Relaxed structures from a DFT study of N2H4 adsorbed on a free monolayer of h-BN

They can include metastable forms and reference structures, such as a clean host or a free molecule. Learned potentials proposed many of the starting structures, and made any amorphous part.

A slab (B25H4N27), relaxed in r2SCAN+rVV10 with the first atom held:
56
Lattice="12.5026 0 0 -6.2513 10.8276 0 0 0 17" pbc="T T F"
B 0 1.444 5.028
N 1.251 0.721 5.039
N 3.752 0.72 5.031
N 6.253 0.721 5.04
N 8.753 0.721 5.042
N 11.253 0.72 5.037
B 2.504 1.445 5.027
B 5.002 1.443 5.038
B 7.502 1.442 5.043
B 10.002 1.442 5.038
N 0 2.886 5.023
N 2.502 2.885 5.022
N 5.002 2.886 5.041
N 7.503 2.886 5.046
N 10.003 2.886 5.04
B -1.248 3.607 5.029
B 1.254 3.61 5.038
B 3.751 3.608 5.037
B 6.251 3.608 5.046
B 8.752 3.608 5.045
N -1.249 5.051 5.041
N 1.251 5.053 5.006
N 3.752 5.051 5.037
N 6.252 5.051 5.049
N 8.753 5.051 5.049
B -2.499 5.773 5.045
B 0.004 5.773 5.024
B 2.501 5.772 5.028
B 5.001 5.772 5.045
B 7.502 5.773 5.05
N -2.499 7.217 5.044
N 0.001 7.217 5.032
N 2.502 7.217 5.035
N 5.002 7.217 5.046
N 7.503 7.217 5.049
B -3.75 7.939 5.046
B -1.249 7.939 5.039
B 1.252 7.939 5.034
B 3.751 7.938 5.042
B 6.252 7.938 5.047
N -3.75 9.383 5.042
N -1.249 9.383 5.039
N 1.252 9.383 5.038
N 3.752 9.383 5.043
N 6.253 9.383 5.045
B -5 10.104 5.042
B -2.499 10.105 5.038
B 0.001 10.105 5.039
B 2.502 10.104 5.041
B 5.002 10.104 5.041
H 1.167 1.669 7.476
H -0.026 3.848 7.764
N 0.915 3.561 8.023
N 0.977 2.164 8.338
H 0.09 1.82 8.695
H 1.171 4.069 8.859

A slab (B25H4N27), relaxed in r2SCAN+rVV10 with the first atom held:
56
Lattice="12.5026 0 0 -6.2513 10.8276 0 0 0 17" pbc="T T F"
B 0 1.444 5.028
N 1.252 0.72 4.997
N 3.751 0.721 5.011
N 6.252 0.721 5.018
N 8.752 0.721 5.013
N 11.251 0.72 4.996
B 2.5 1.444 5.003
B 5.001 1.443 5.016
B 7.502 1.443 5.017
B 10.004 1.442 5.007
N 0 2.887 5.001
N 2.501 2.887 5.006
N 5.001 2.886 5.018
N 7.502 2.886 5.021
N 10.002 2.886 5.017
B -1.248 3.607 5.012
B 1.249 3.607 5.01
B 3.75 3.608 5.015
B 6.251 3.608 5.021
B 8.753 3.607 5.02
N -1.25 5.052 5.017
N 1.25 5.052 5.015
N 3.751 5.052 5.019
N 6.252 5.052 5.023
N 8.752 5.052 5.023
B -2.5 5.773 5.021
B 0 5.773 5.017
B 2.5 5.773 5.018
B 5.001 5.773 5.021
B 7.502 5.773 5.023
N -2.5 7.217 5.021
N 0 7.217 5.018
N 2.501 7.217 5.018
N 5.001 7.217 5.021
N 7.502 7.217 5.023
B -3.75 7.938 5.02
B -1.25 7.939 5.018
B 1.25 7.939 5.016
B 3.75 7.939 5.016
B 6.251 7.939 5.019
N -3.75 9.383 5.015
N -1.25 9.383 5.016
N 1.25 9.383 5.015
N 3.751 9.383 5.013
N 6.251 9.383 5.014
B -5.002 10.106 5.001
B -2.499 10.105 5.011
B 0 10.105 5.015
B 2.5 10.105 5.012
B 5 10.107 5.004
H 1.802 0.24 7.433
H 11.889 0.395 8.043
N 0.109 1.107 7.99
N 1.405 0.582 8.3
H -0.104 1.815 8.68
H -4.903 10.623 8.94

A slab (B25H4N27), relaxed in r2SCAN+rVV10 with the first atom held:
56
Lattice="12.5026 0 0 -6.2513 10.8276 0 0 0 17" pbc="T T F"
B 0 1.444 5.028
N 1.251 0.726 5.02
N 3.752 0.723 5.05
N 11.253 0.724 5.035
B 2.5 1.444 5.032
B 10.004 1.445 5.047
N 0.001 2.889 5.041
N 2.501 2.889 5.046
N 10.003 2.889 5.049
B -1.25 3.611 5.048
B 1.251 3.612 5.042
N 1.251 5.055 5.048
B 0.001 5.777 5.049
N -2.499 7.22 5.047
N 0.001 7.22 5.05
B -3.75 7.943 5.041
B -1.249 7.941 5.047
B 6.253 7.945 5.046
N -3.749 9.385 5.03
N -1.249 9.385 5.048
N 3.752 9.386 5.048
N 6.252 9.385 5.034
B -2.501 10.105 5.037
B 5.004 10.107 5.041
N 6.252 0.724 5.057
N 8.753 0.724 5.052
B 5.002 1.445 5.055
B 7.503 1.445 5.056
N 5.002 2.889 5.058
N 7.503 2.889 5.058
B 3.752 3.612 5.053
B 6.253 3.611 5.058
B 8.753 3.611 5.054
N -1.249 5.055 5.05
N 3.752 5.055 5.056
N 6.252 5.055 5.058
N 8.753 5.055 5.054
B -2.5 5.777 5.051
B 2.502 5.777 5.052
B 5.003 5.778 5.055
B 7.503 5.778 5.054
N 2.502 7.22 5.053
N 5.002 7.22 5.052
N 7.503 7.22 5.05
B 1.252 7.942 5.051
B 3.753 7.943 5.051
N 1.251 9.386 5.053
B -5.001 10.107 5.055
B 0.002 10.107 5.052
B 2.503 10.107 5.051
H 1.286 1.522 7.466
H -3.685 10.257 7.929
N -4.673 10.473 8.028
N 1.361 1.025 8.346
H -5.031 9.926 8.8
H 2.148 1.422 8.85
